Relaxed structures from a DFT study of an adlayer of atomic Br on Mo/N-terminated β-Mo2N(001)

They can include metastable forms and reference structures, such as a clean host or a free molecule. Learned potentials proposed many of the starting structures, and made any amorphous part.

A slab (Br4Mo72N36), relaxed in rev-vdW-DF2 with the first 72 atoms held:
112
Lattice="12.0037 0 0 -3.0009 9.0027 0 0 0 25" pbc="T T F"
Mo 1.511 1.5 6
Mo 7.512 1.5 6
Mo -1.49 4.501 6
Mo 4.511 4.501 6
Mo 1.51 7.502 6
Mo 7.512 7.502 6
N 0.01 0 6.094
N 6.012 0 6.094
N 3.011 3.001 6.094
N 9.013 3.001 6.094
N 0.01 6.002 6.094
N 6.012 6.002 6.094
Mo 4.511 1.5 6.188
Mo 10.513 1.5 6.188
Mo 1.511 4.501 6.188
Mo 7.512 4.501 6.188
Mo -1.49 7.502 6.188
Mo 4.511 7.502 6.188
Mo 3.011 0 7.997
Mo 9.013 0 7.997
Mo 0.01 3.001 7.997
Mo 6.012 3.001 7.997
Mo 3.011 6.002 7.997
Mo 9.013 6.002 7.997
N 1.511 1.5 8.091
N 7.512 1.5 8.091
N -1.49 4.501 8.091
N 4.511 4.501 8.091
N 1.51 7.502 8.091
N 7.512 7.502 8.091
Mo 0.01 0 8.185
Mo 6.012 0 8.185
Mo 3.011 3.001 8.185
Mo 9.013 3.001 8.185
Mo 0.01 6.002 8.185
Mo 6.012 6.002 8.185
Mo 4.511 1.5 9.993
Mo 10.513 1.5 9.993
Mo 1.511 4.501 9.993
Mo 7.512 4.501 9.993
Mo -1.49 7.502 9.993
Mo 4.511 7.502 9.993
N 3.011 0 10.088
N 9.013 0 10.088
N 0.01 3.001 10.088
N 6.012 3.001 10.088
N 3.011 6.002 10.088
N 9.013 6.002 10.088
Mo 1.511 1.5 10.182
Mo 7.512 1.5 10.182
Mo -1.49 4.501 10.182
Mo 4.511 4.501 10.182
Mo 1.51 7.502 10.182
Mo 7.512 7.502 10.182
Mo 0.01 0 11.99
Mo 6.012 0 11.99
Mo 3.011 3.001 11.99
Mo 9.013 3.001 11.99
Mo 0.01 6.002 11.99
Mo 6.012 6.002 11.99
N 4.511 1.5 12.084
N 10.513 1.5 12.084
N 1.511 4.501 12.084
N 7.512 4.501 12.084
N -1.49 7.502 12.084
N 4.511 7.502 12.084
Mo 3.011 0 12.178
Mo 9.013 0 12.178
Mo 0.01 3.001 12.178
Mo 6.012 3.001 12.178
Mo 3.011 6.002 12.178
Mo 9.013 6.002 12.178
N 0.011 5.99 14.043
N 6.013 5.99 14.042
N 2.997 2.994 14.071
N 8.999 2.994 14.07
Mo 1.514 7.493 14.095
Mo 7.516 7.492 14.094
N 2.997 8.997 14.07
N 8.999 8.996 14.07
Mo 1.487 1.501 14.188
Mo 4.536 1.529 14.24
Mo 7.489 1.5 14.188
Mo 10.538 1.531 14.241
Mo -1.46 4.509 14.168
Mo 4.542 4.508 14.168
Mo -1.51 7.516 14.241
Mo 4.493 7.516 14.24
Mo 1.543 4.531 14.269
Mo 7.545 4.531 14.269
Mo -0.027 2.968 16.006
Mo 5.975 2.968 16.006
Mo 2.993 6.01 15.968
Mo 8.997 6.012 15.968
Mo -0.04 8.925 15.962
Mo 5.963 8.924 15.962
Mo 0.059 0.15 16.11
Mo 6.062 0.149 16.111
Mo 3.083 3.031 16.068
Mo 9.085 3.03 16.067
Mo -0.061 6.076 16.072
Mo 5.94 6.075 16.071
N 1.575 7.521 16.188
N 7.577 7.521 16.187
N 1.613 1.574 16.305
N 7.614 1.573 16.305
N -1.466 4.534 16.303
N 4.535 4.535 16.303
Br 4.991 1.658 18.145
Br 10.993 1.655 18.144
Br -1.08 7.558 18.106
Br 4.925 7.56 18.107

A slab (Br4Mo72N36), relaxed in rev-vdW-DF2 with the first 72 atoms held:
112
Lattice="12.0037 0 0 -3.0009 9.0027 0 0 0 25" pbc="T T F"
Mo 1.511 1.5 6
Mo 7.512 1.5 6
Mo -1.49 4.501 6
Mo 4.511 4.501 6
Mo 1.51 7.502 6
Mo 7.512 7.502 6
N 0.01 0 6.094
N 6.012 0 6.094
N 3.011 3.001 6.094
N 9.013 3.001 6.094
N 0.01 6.002 6.094
N 6.012 6.002 6.094
Mo 4.511 1.5 6.188
Mo 10.513 1.5 6.188
Mo 1.511 4.501 6.188
Mo 7.512 4.501 6.188
Mo -1.49 7.502 6.188
Mo 4.511 7.502 6.188
Mo 3.011 0 7.997
Mo 9.013 0 7.997
Mo 0.01 3.001 7.997
Mo 6.012 3.001 7.997
Mo 3.011 6.002 7.997
Mo 9.013 6.002 7.997
N 1.511 1.5 8.091
N 7.512 1.5 8.091
N -1.49 4.501 8.091
N 4.511 4.501 8.091
N 1.51 7.502 8.091
N 7.512 7.502 8.091
Mo 0.01 0 8.185
Mo 6.012 0 8.185
Mo 3.011 3.001 8.185
Mo 9.013 3.001 8.185
Mo 0.01 6.002 8.185
Mo 6.012 6.002 8.185
Mo 4.511 1.5 9.993
Mo 10.513 1.5 9.993
Mo 1.511 4.501 9.993
Mo 7.512 4.501 9.993
Mo -1.49 7.502 9.993
Mo 4.511 7.502 9.993
N 3.011 0 10.088
N 9.013 0 10.088
N 0.01 3.001 10.088
N 6.012 3.001 10.088
N 3.011 6.002 10.088
N 9.013 6.002 10.088
Mo 1.511 1.5 10.182
Mo 7.512 1.5 10.182
Mo -1.49 4.501 10.182
Mo 4.511 4.501 10.182
Mo 1.51 7.502 10.182
Mo 7.512 7.502 10.182
Mo 0.01 0 11.99
Mo 6.012 0 11.99
Mo 3.011 3.001 11.99
Mo 9.013 3.001 11.99
Mo 0.01 6.002 11.99
Mo 6.012 6.002 11.99
N 4.511 1.5 12.084
N 10.513 1.5 12.084
N 1.511 4.501 12.084
N 7.512 4.501 12.084
N -1.49 7.502 12.084
N 4.511 7.502 12.084
Mo 3.011 0 12.178
Mo 9.013 0 12.178
Mo 0.01 3.001 12.178
Mo 6.012 3.001 12.178
Mo 3.011 6.002 12.178
Mo 9.013 6.002 12.178
N 9.001 3.003 14.048
N 5.996 5.992 14.045
Mo 7.509 7.492 14.042
N 3.009 8.997 14.044
Mo 7.506 1.502 14.101
N 3 2.984 14.08
N 0.017 5.984 14.069
N 9.002 8.983 14.083
Mo 1.492 1.486 14.199
Mo 10.512 1.487 14.225
Mo -1.492 4.5 14.183
Mo 4.529 4.525 14.181
Mo -1.479 7.516 14.237
Mo 1.534 7.508 14.158
Mo 4.546 1.545 14.251
Mo 1.535 4.522 14.272
Mo 7.556 4.519 14.254
Mo 4.508 7.501 14.27
Mo 9.036 0.001 15.944
Mo 5.961 2.929 15.99
Mo -0.024 2.969 15.999
Mo 2.983 5.982 15.996
Mo 8.927 5.957 15.973
Mo -0.032 8.942 15.97
Mo 0.125 0.113 16.114
Mo 5.993 0.065 16.081
Mo 9.161 2.977 16.071
Mo 3.052 3.074 16.073
Mo 6.05 5.955 16.08
Mo 0.012 6.078 16.078
N 7.536 7.568 16.114
N 7.567 1.53 16.183
N 1.612 1.604 16.327
N 4.529 4.545 16.331
N -1.439 4.566 16.303
N 1.567 7.516 16.291
Br 10.556 1.615 18.046
Br -1.26 7.875 18.097
Br 5.196 1.605 18.199
Br 7.584 5.247 18.193

A slab (Br4Mo72N36), relaxed in rev-vdW-DF2 with the first 72 atoms held:
112
Lattice="12.0037 0 0 -3.0009 9.0027 0 0 0 25" pbc="T T F"
Mo 1.511 1.5 6
Mo 7.512 1.5 6
Mo -1.49 4.501 6
Mo 4.511 4.501 6
Mo 1.51 7.502 6
Mo 7.512 7.502 6
N 0.01 0 6.094
N 6.012 0 6.094
N 3.011 3.001 6.094
N 9.013 3.001 6.094
N 0.01 6.002 6.094
N 6.012 6.002 6.094
Mo 4.511 1.5 6.188
Mo 10.513 1.5 6.188
Mo 1.511 4.501 6.188
Mo 7.512 4.501 6.188
Mo -1.49 7.502 6.188
Mo 4.511 7.502 6.188
Mo 3.011 0 7.997
Mo 9.013 0 7.997
Mo 0.01 3.001 7.997
Mo 6.012 3.001 7.997
Mo 3.011 6.002 7.997
Mo 9.013 6.002 7.997
N 1.511 1.5 8.091
N 7.512 1.5 8.091
N -1.49 4.501 8.091
N 4.511 4.501 8.091
N 1.51 7.502 8.091
N 7.512 7.502 8.091
Mo 0.01 0 8.185
Mo 6.012 0 8.185
Mo 3.011 3.001 8.185
Mo 9.013 3.001 8.185
Mo 0.01 6.002 8.185
Mo 6.012 6.002 8.185
Mo 4.511 1.5 9.993
Mo 10.513 1.5 9.993
Mo 1.511 4.501 9.993
Mo 7.512 4.501 9.993
Mo -1.49 7.502 9.993
Mo 4.511 7.502 9.993
N 3.011 0 10.088
N 9.013 0 10.088
N 0.01 3.001 10.088
N 6.012 3.001 10.088
N 3.011 6.002 10.088
N 9.013 6.002 10.088
Mo 1.511 1.5 10.182
Mo 7.512 1.5 10.182
Mo -1.49 4.501 10.182
Mo 4.511 4.501 10.182
Mo 1.51 7.502 10.182
Mo 7.512 7.502 10.182
Mo 0.01 0 11.99
Mo 6.012 0 11.99
Mo 3.011 3.001 11.99
Mo 9.013 3.001 11.99
Mo 0.01 6.002 11.99
Mo 6.012 6.002 11.99
N 4.511 1.5 12.084
N 10.513 1.5 12.084
N 1.511 4.501 12.084
N 7.512 4.501 12.084
N -1.49 7.502 12.084
N 4.511 7.502 12.084
Mo 3.011 0 12.178
Mo 9.013 0 12.178
Mo 0.01 3.001 12.178
Mo 6.012 3.001 12.178
Mo 3.011 6.002 12.178
Mo 9.013 6.002 12.178
N 6 0.004 14.038
N 6.008 5.997 14.048
Mo 7.503 1.51 14.123
N 3.005 2.994 14.078
N 9.012 2.987 14.055
N 0.018 5.983 14.061
Mo 7.516 7.504 14.094
N -2.989 8.987 14.082
Mo 1.494 1.499 14.194
Mo 10.541 1.5 14.241
Mo -1.491 4.494 14.17
Mo 4.52 4.523 14.173
Mo 7.529 4.494 14.248
Mo -1.487 7.504 14.239
Mo 1.522 7.515 14.154
Mo 4.528 7.498 14.236
Mo 4.558 1.533 14.258
Mo 1.535 4.533 14.271
Mo -0.024 2.969 15.993
Mo 6.006 2.987 15.979
Mo 3.017 6.003 15.984
Mo 8.941 5.959 15.967
Mo 5.947 8.946 15.961
Mo -0.023 8.964 15.987
Mo 0.147 0.072 16.118
Mo 3.059 3.018 16.063
Mo 9.149 2.986 16.083
Mo 6.046 5.935 16.086
Mo -0.02 6.094 16.07
Mo 3.098 8.953 16.067
N 7.517 1.571 16.229
N 7.528 7.559 16.167
N 1.595 1.589 16.333
N 4.504 4.513 16.327
N -1.448 4.565 16.285
N 1.544 7.519 16.269
Br 10.684 1.867 18.1
Br 7.515 5.006 18.136
Br -1.249 7.84 18.107
Br 4.527 7.902 18.112

A slab (Br6Mo72N36), relaxed in rev-vdW-DF2 with the first 72 atoms held:
114
Lattice="12.0037 0 0 -3.0009 9.0027 0 0 0 25" pbc="T T F"
Mo 1.511 1.5 6
Mo 7.512 1.5 6
Mo -1.49 4.501 6
Mo 4.511 4.501 6
Mo 1.51 7.502 6
Mo 7.512 7.502 6
N 0.01 0 6.094
N 6.012 0 6.094
N 3.011 3.001 6.094
N 9.013 3.001 6.094
N 0.01 6.002 6.094
N 6.012 6.002 6.094
Mo 4.511 1.5 6.188
Mo 10.513 1.5 6.188
Mo 1.511 4.501 6.188
Mo 7.512 4.501 6.188
Mo -1.49 7.502 6.188
Mo 4.511 7.502 6.188
Mo 3.011 0 7.997
Mo 9.013 0 7.997
Mo 0.01 3.001 7.997
Mo 6.012 3.001 7.997
Mo 3.011 6.002 7.997
Mo 9.013 6.002 7.997
N 1.511 1.5 8.091
N 7.512 1.5 8.091
N -1.49 4.501 8.091
N 4.511 4.501 8.091
N 1.51 7.502 8.091
N 7.512 7.502 8.091
Mo 0.01 0 8.185
Mo 6.012 0 8.185
Mo 3.011 3.001 8.185
Mo 9.013 3.001 8.185
Mo 0.01 6.002 8.185
Mo 6.012 6.002 8.185
Mo 4.511 1.5 9.993
Mo 10.513 1.5 9.993
Mo 1.511 4.501 9.993
Mo 7.512 4.501 9.993
Mo -1.49 7.502 9.993
Mo 4.511 7.502 9.993
N 3.011 0 10.088
N 9.013 0 10.088
N 0.01 3.001 10.088
N 6.012 3.001 10.088
N 3.011 6.002 10.088
N 9.013 6.002 10.088
Mo 1.511 1.5 10.182
Mo 7.512 1.5 10.182
Mo -1.49 4.501 10.182
Mo 4.511 4.501 10.182
Mo 1.51 7.502 10.182
Mo 7.512 7.502 10.182
Mo 0.01 0 11.99
Mo 6.012 0 11.99
Mo 3.011 3.001 11.99
Mo 9.013 3.001 11.99
Mo 0.01 6.002 11.99
Mo 6.012 6.002 11.99
N 4.511 1.5 12.084
N 10.513 1.5 12.084
N 1.511 4.501 12.084
N 7.512 4.501 12.084
N -1.49 7.502 12.084
N 4.511 7.502 12.084
Mo 3.011 0 12.178
Mo 9.013 0 12.178
Mo 0.01 3.001 12.178
Mo 6.012 3.001 12.178
Mo 3.011 6.002 12.178
Mo 9.013 6.002 12.178
Mo 1.511 1.511 14.15
Mo 7.513 1.511 14.15
N 3.01 2.987 14.059
N 9.012 2.987 14.059
N 0.009 5.988 14.059
N 6.011 5.988 14.059
N -2.991 8.989 14.058
N 3.01 8.989 14.058
Mo 4.554 1.514 14.243
Mo 10.556 1.514 14.243
Mo -1.49 4.512 14.151
Mo 1.554 4.516 14.243
Mo 4.512 4.512 14.151
Mo 7.556 4.516 14.243
Mo -1.447 7.517 14.243
Mo 1.51 7.514 14.151
Mo 4.555 7.517 14.243
Mo 7.512 7.514 14.151
Mo -0.043 2.96 15.976
Mo 5.959 2.96 15.976
Mo 2.958 5.96 15.976
Mo 8.96 5.96 15.976
Mo -0.044 8.961 15.977
Mo 5.958 8.961 15.977
Mo 0.151 0.019 16.091
Mo 6.152 0.019 16.091
Mo 3.153 3.02 16.092
Mo 9.155 3.02 16.091
Mo 0.152 6.02 16.091
Mo 6.154 6.02 16.091
N 1.57 1.606 16.247
N 7.572 1.606 16.247
N -1.431 4.607 16.248
N 4.572 4.608 16.248
N 1.57 7.608 16.248
N 7.572 7.608 16.249
Br 4.643 2.054 18.148
Br 10.645 2.055 18.149
Br 1.642 5.055 18.148
Br 7.644 5.053 18.148
Br -1.362 8.06 18.15
Br 4.64 8.06 18.15

A slab (Br6Mo72N36), relaxed in rev-vdW-DF2 with the first 72 atoms held:
114
Lattice="12.0037 0 0 -3.0009 9.0027 0 0 0 25" pbc="T T F"
Mo 1.511 1.5 6
Mo 7.512 1.5 6
Mo -1.49 4.501 6
Mo 4.511 4.501 6
Mo 1.51 7.502 6
Mo 7.512 7.502 6
N 0.01 0 6.094
N 6.012 0 6.094
N 3.011 3.001 6.094
N 9.013 3.001 6.094
N 0.01 6.002 6.094
N 6.012 6.002 6.094
Mo 4.511 1.5 6.188
Mo 10.513 1.5 6.188
Mo 1.511 4.501 6.188
Mo 7.512 4.501 6.188
Mo -1.49 7.502 6.188
Mo 4.511 7.502 6.188
Mo 3.011 0 7.997
Mo 9.013 0 7.997
Mo 0.01 3.001 7.997
Mo 6.012 3.001 7.997
Mo 3.011 6.002 7.997
Mo 9.013 6.002 7.997
N 1.511 1.5 8.091
N 7.512 1.5 8.091
N -1.49 4.501 8.091
N 4.511 4.501 8.091
N 1.51 7.502 8.091
N 7.512 7.502 8.091
Mo 0.01 0 8.185
Mo 6.012 0 8.185
Mo 3.011 3.001 8.185
Mo 9.013 3.001 8.185
Mo 0.01 6.002 8.185
Mo 6.012 6.002 8.185
Mo 4.511 1.5 9.993
Mo 10.513 1.5 9.993
Mo 1.511 4.501 9.993
Mo 7.512 4.501 9.993
Mo -1.49 7.502 9.993
Mo 4.511 7.502 9.993
N 3.011 0 10.088
N 9.013 0 10.088
N 0.01 3.001 10.088
N 6.012 3.001 10.088
N 3.011 6.002 10.088
N 9.013 6.002 10.088
Mo 1.511 1.5 10.182
Mo 7.512 1.5 10.182
Mo -1.49 4.501 10.182
Mo 4.511 4.501 10.182
Mo 1.51 7.502 10.182
Mo 7.512 7.502 10.182
Mo 0.01 0 11.99
Mo 6.012 0 11.99
Mo 3.011 3.001 11.99
Mo 9.013 3.001 11.99
Mo 0.01 6.002 11.99
Mo 6.012 6.002 11.99
N 4.511 1.5 12.084
N 10.513 1.5 12.084
N 1.511 4.501 12.084
N 7.512 4.501 12.084
N -1.49 7.502 12.084
N 4.511 7.502 12.084
Mo 3.011 0 12.178
Mo 9.013 0 12.178
Mo 0.01 3.001 12.178
Mo 6.012 3.001 12.178
Mo 3.011 6.002 12.178
Mo 9.013 6.002 12.178
Mo 1.51 1.51 14.15
Mo 7.512 1.51 14.15
N 3.01 2.985 14.061
N 9.012 2.985 14.061
N 0.009 5.986 14.061
N 6.011 5.986 14.06
N -2.992 8.986 14.06
N 3.01 8.987 14.06
Mo 4.555 1.513 14.242
Mo 10.558 1.513 14.242
Mo -1.491 4.511 14.15
Mo 1.555 4.514 14.242
Mo 4.511 4.511 14.151
Mo 7.556 4.514 14.242
Mo -1.447 7.515 14.242
Mo 1.51 7.512 14.151
Mo 4.556 7.515 14.242
Mo 7.512 7.512 14.15
Mo -0.039 2.959 15.974
Mo 5.962 2.958 15.974
Mo 2.962 5.96 15.974
Mo 8.963 5.959 15.974
Mo -0.04 8.961 15.974
Mo 5.962 8.961 15.974
Mo 0.156 0.025 16.092
Mo 6.158 0.024 16.092
Mo 3.158 3.027 16.093
Mo 9.16 3.026 16.093
Mo 0.158 6.026 16.092
Mo 6.159 6.027 16.092
N 1.577 1.609 16.247
N 7.579 1.609 16.247
N -1.424 4.61 16.248
N 4.578 4.61 16.248
N 1.577 7.611 16.248
N 7.579 7.611 16.248
Br 4.649 2.053 18.147
Br 10.651 2.053 18.147
Br 1.649 5.051 18.147
Br 7.65 5.051 18.146
Br -1.354 8.056 18.147
Br 4.649 8.056 18.148

A slab (Br6Mo72N36), relaxed in rev-vdW-DF2 with the first 72 atoms held:
114
Lattice="12.0037 0 0 -3.0009 9.0027 0 0 0 25" pbc="T T F"
Mo 1.511 1.5 6
Mo 7.512 1.5 6
Mo -1.49 4.501 6
Mo 4.511 4.501 6
Mo 1.51 7.502 6
Mo 7.512 7.502 6
N 0.01 0 6.094
N 6.012 0 6.094
N 3.011 3.001 6.094
N 9.013 3.001 6.094
N 0.01 6.002 6.094
N 6.012 6.002 6.094
Mo 4.511 1.5 6.188
Mo 10.513 1.5 6.188
Mo 1.511 4.501 6.188
Mo 7.512 4.501 6.188
Mo -1.49 7.502 6.188
Mo 4.511 7.502 6.188
Mo 3.011 0 7.997
Mo 9.013 0 7.997
Mo 0.01 3.001 7.997
Mo 6.012 3.001 7.997
Mo 3.011 6.002 7.997
Mo 9.013 6.002 7.997
N 1.511 1.5 8.091
N 7.512 1.5 8.091
N -1.49 4.501 8.091
N 4.511 4.501 8.091
N 1.51 7.502 8.091
N 7.512 7.502 8.091
Mo 0.01 0 8.185
Mo 6.012 0 8.185
Mo 3.011 3.001 8.185
Mo 9.013 3.001 8.185
Mo 0.01 6.002 8.185
Mo 6.012 6.002 8.185
Mo 4.511 1.5 9.993
Mo 10.513 1.5 9.993
Mo 1.511 4.501 9.993
Mo 7.512 4.501 9.993
Mo -1.49 7.502 9.993
Mo 4.511 7.502 9.993
N 3.011 0 10.088
N 9.013 0 10.088
N 0.01 3.001 10.088
N 6.012 3.001 10.088
N 3.011 6.002 10.088
N 9.013 6.002 10.088
Mo 1.511 1.5 10.182
Mo 7.512 1.5 10.182
Mo -1.49 4.501 10.182
Mo 4.511 4.501 10.182
Mo 1.51 7.502 10.182
Mo 7.512 7.502 10.182
Mo 0.01 0 11.99
Mo 6.012 0 11.99
Mo 3.011 3.001 11.99
Mo 9.013 3.001 11.99
Mo 0.01 6.002 11.99
Mo 6.012 6.002 11.99
N 4.511 1.5 12.084
N 10.513 1.5 12.084
N 1.511 4.501 12.084
N 7.512 4.501 12.084
N -1.49 7.502 12.084
N 4.511 7.502 12.084
Mo 3.011 0 12.178
Mo 9.013 0 12.178
Mo 0.01 3.001 12.178
Mo 6.012 3.001 12.178
Mo 3.011 6.002 12.178
Mo 9.013 6.002 12.178
Mo 1.511 1.513 14.148
Mo 7.513 1.512 14.146
N 3.011 2.988 14.058
N 9.013 2.988 14.059
N 0.009 5.989 14.059
N 6.011 5.989 14.059
N -2.991 8.99 14.058
N 3.011 8.99 14.057
Mo 4.554 1.514 14.244
Mo 10.556 1.514 14.244
Mo -1.491 4.511 14.153
Mo 1.553 4.515 14.242
Mo 4.511 4.511 14.151
Mo 7.555 4.515 14.243
Mo -1.446 7.518 14.244
Mo 1.51 7.515 14.153
Mo 4.556 7.517 14.243
Mo 7.512 7.515 14.154
Mo -0.043 2.959 15.977
Mo 5.959 2.96 15.977
Mo 2.959 5.961 15.976
Mo 8.961 5.961 15.977
Mo -0.045 8.961 15.978
Mo 5.957 8.962 15.977
Mo 0.148 0.015 16.091
Mo 6.15 0.014 16.09
Mo 3.151 3.021 16.092
Mo 9.154 3.023 16.093
Mo 0.154 6.019 16.091
Mo 6.156 6.02 16.091
N 1.567 1.605 16.244
N 7.569 1.605 16.242
N -1.43 4.609 16.25
N 4.571 4.609 16.247
N 1.568 7.607 16.252
N 7.571 7.608 16.252
Br 1.645 5.045 18.145
Br 7.647 5.043 18.144
Br 4.638 2.063 18.151
Br 10.641 2.061 18.151
Br -1.364 8.067 18.153
Br 4.639 8.067 18.152

A slab (Br6Mo72N36), relaxed in rev-vdW-DF2 with the first 72 atoms held:
114
Lattice="12.0037 0 0 -3.0009 9.0027 0 0 0 25" pbc="T T F"
Mo 1.511 1.5 6
Mo 7.512 1.5 6
Mo -1.49 4.501 6
Mo 4.511 4.501 6
Mo 1.51 7.502 6
Mo 7.512 7.502 6
N 0.01 0 6.094
N 6.012 0 6.094
N 3.011 3.001 6.094
N 9.013 3.001 6.094
N 0.01 6.002 6.094
N 6.012 6.002 6.094
Mo 4.511 1.5 6.188
Mo 10.513 1.5 6.188
Mo 1.511 4.501 6.188
Mo 7.512 4.501 6.188
Mo -1.49 7.502 6.188
Mo 4.511 7.502 6.188
Mo 3.011 0 7.997
Mo 9.013 0 7.997
Mo 0.01 3.001 7.997
Mo 6.012 3.001 7.997
Mo 3.011 6.002 7.997
Mo 9.013 6.002 7.997
N 1.511 1.5 8.091
N 7.512 1.5 8.091
N -1.49 4.501 8.091
N 4.511 4.501 8.091
N 1.51 7.502 8.091
N 7.512 7.502 8.091
Mo 0.01 0 8.185
Mo 6.012 0 8.185
Mo 3.011 3.001 8.185
Mo 9.013 3.001 8.185
Mo 0.01 6.002 8.185
Mo 6.012 6.002 8.185
Mo 4.511 1.5 9.993
Mo 10.513 1.5 9.993
Mo 1.511 4.501 9.993
Mo 7.512 4.501 9.993
Mo -1.49 7.502 9.993
Mo 4.511 7.502 9.993
N 3.011 0 10.088
N 9.013 0 10.088
N 0.01 3.001 10.088
N 6.012 3.001 10.088
N 3.011 6.002 10.088
N 9.013 6.002 10.088
Mo 1.511 1.5 10.182
Mo 7.512 1.5 10.182
Mo -1.49 4.501 10.182
Mo 4.511 4.501 10.182
Mo 1.51 7.502 10.182
Mo 7.512 7.502 10.182
Mo 0.01 0 11.99
Mo 6.012 0 11.99
Mo 3.011 3.001 11.99
Mo 9.013 3.001 11.99
Mo 0.01 6.002 11.99
Mo 6.012 6.002 11.99
N 4.511 1.5 12.084
N 10.513 1.5 12.084
N 1.511 4.501 12.084
N 7.512 4.501 12.084
N -1.49 7.502 12.084
N 4.511 7.502 12.084
Mo 3.011 0 12.178
Mo 9.013 0 12.178
Mo 0.01 3.001 12.178
Mo 6.012 3.001 12.178
Mo 3.011 6.002 12.178
Mo 9.013 6.002 12.178
Mo 1.511 1.511 14.146
Mo 7.513 1.512 14.148
N 3.01 2.987 14.059
N 9.013 2.987 14.058
Mo -1.492 4.511 14.15
N 0.009 5.988 14.06
N 6.011 5.989 14.059
N -2.991 8.989 14.057
N 3.011 8.989 14.058
Mo 4.554 1.514 14.243
Mo 10.556 1.514 14.243
Mo 1.552 4.516 14.243
Mo 4.51 4.511 14.154
Mo 7.554 4.516 14.243
Mo -1.446 7.518 14.243
Mo 1.51 7.515 14.155
Mo 4.557 7.518 14.243
Mo 7.513 7.516 14.152
Mo -0.042 2.959 15.976
Mo 5.959 2.958 15.977
Mo 2.959 5.961 15.977
Mo 8.961 5.96 15.976
Mo -0.045 8.963 15.978
Mo 5.957 8.961 15.978
Mo 0.148 0.013 16.09
Mo 6.15 0.015 16.091
Mo 3.153 3.025 16.093
Mo 9.154 3.021 16.092
Mo 0.154 6.022 16.091
Mo 6.154 6.017 16.091
N 1.567 1.605 16.242
N 7.569 1.605 16.244
N -1.43 4.608 16.247
N 4.573 4.609 16.252
N 1.57 7.609 16.253
N 7.569 7.605 16.25
Br 4.639 2.055 18.149
Br 1.646 5.041 18.144
Br 7.647 5.045 18.146
Br 10.64 2.06 18.15
Br -1.364 8.062 18.151
Br 4.637 8.067 18.154

A slab (Br7Mo72N36), relaxed in rev-vdW-DF2 with the first 72 atoms held:
115
Lattice="12.0037 0 0 -3.0009 9.0027 0 0 0 25" pbc="T T F"
Mo 1.511 1.5 6
Mo 7.512 1.5 6
Mo -1.49 4.501 6
Mo 4.511 4.501 6
Mo 1.51 7.502 6
Mo 7.512 7.502 6
N 0.01 0 6.094
N 6.012 0 6.094
N 3.011 3.001 6.094
N 9.013 3.001 6.094
N 0.01 6.002 6.094
N 6.012 6.002 6.094
Mo 4.511 1.5 6.188
Mo 10.513 1.5 6.188
Mo 1.511 4.501 6.188
Mo 7.512 4.501 6.188
Mo -1.49 7.502 6.188
Mo 4.511 7.502 6.188
Mo 3.011 0 7.997
Mo 9.013 0 7.997
Mo 0.01 3.001 7.997
Mo 6.012 3.001 7.997
Mo 3.011 6.002 7.997
Mo 9.013 6.002 7.997
N 1.511 1.5 8.091
N 7.512 1.5 8.091
N -1.49 4.501 8.091
N 4.511 4.501 8.091
N 1.51 7.502 8.091
N 7.512 7.502 8.091
Mo 0.01 0 8.185
Mo 6.012 0 8.185
Mo 3.011 3.001 8.185
Mo 9.013 3.001 8.185
Mo 0.01 6.002 8.185
Mo 6.012 6.002 8.185
Mo 4.511 1.5 9.993
Mo 10.513 1.5 9.993
Mo 1.511 4.501 9.993
Mo 7.512 4.501 9.993
Mo -1.49 7.502 9.993
Mo 4.511 7.502 9.993
N 3.011 0 10.088
N 9.013 0 10.088
N 0.01 3.001 10.088
N 6.012 3.001 10.088
N 3.011 6.002 10.088
N 9.013 6.002 10.088
Mo 1.511 1.5 10.182
Mo 7.512 1.5 10.182
Mo -1.49 4.501 10.182
Mo 4.511 4.501 10.182
Mo 1.51 7.502 10.182
Mo 7.512 7.502 10.182
Mo 0.01 0 11.99
Mo 6.012 0 11.99
Mo 3.011 3.001 11.99
Mo 9.013 3.001 11.99
Mo 0.01 6.002 11.99
Mo 6.012 6.002 11.99
N 4.511 1.5 12.084
N 10.513 1.5 12.084
N 1.511 4.501 12.084
N 7.512 4.501 12.084
N -1.49 7.502 12.084
N 4.511 7.502 12.084
Mo 3.011 0 12.178
Mo 9.013 0 12.178
Mo 0.01 3.001 12.178
Mo 6.012 3.001 12.178
Mo 3.011 6.002 12.178
Mo 9.013 6.002 12.178
N 2.996 2.983 14.027
N 9.02 3.007 14.037
Mo -1.477 4.518 14.023
N 0.022 6.016 14.049
Mo 1.534 1.509 14.099
Mo 7.533 1.523 14.144
Mo 4.499 4.495 14.084
N 5.992 5.988 14.095
N 3.01 9.001 14.072
N 9.002 8.983 14.052
Mo 10.545 1.508 14.229
Mo 7.528 4.512 14.213
Mo 1.515 7.49 14.225
Mo 4.507 7.509 14.245
Mo 7.506 7.506 14.194
Mo 4.526 1.523 14.254
Mo 1.537 4.553 14.272
Mo -1.45 7.537 14.28
Mo -0.075 2.959 15.924
Mo 8.959 5.935 15.922
Mo 5.968 2.93 15.975
Mo 3.011 5.936 16.045
Mo 5.951 8.924 15.971
Mo -0.072 8.995 16.042
Mo 0.123 0.086 16.113
Mo 5.987 0.081 16.112
Mo 9.067 3.004 16.073
Mo 3.078 3.138 16.085
N -1.464 4.56 16.076
N 4.667 4.585 16.126
Mo 6.179 6.146 16.127
N 7.568 1.509 16.228
N 1.583 1.657 16.158
Mo 0.062 6.053 16.16
N 1.554 7.55 16.338
N 7.66 7.639 16.296
Br 7.723 4.829 18.044
Br 10.568 2.124 18.103
Br 4.994 7.636 18.113
Br 5.134 1.57 18.155
Br 2.742 4.385 18.319
Br -1.584 8.768 18.338
Br -0.225 5.796 18.624
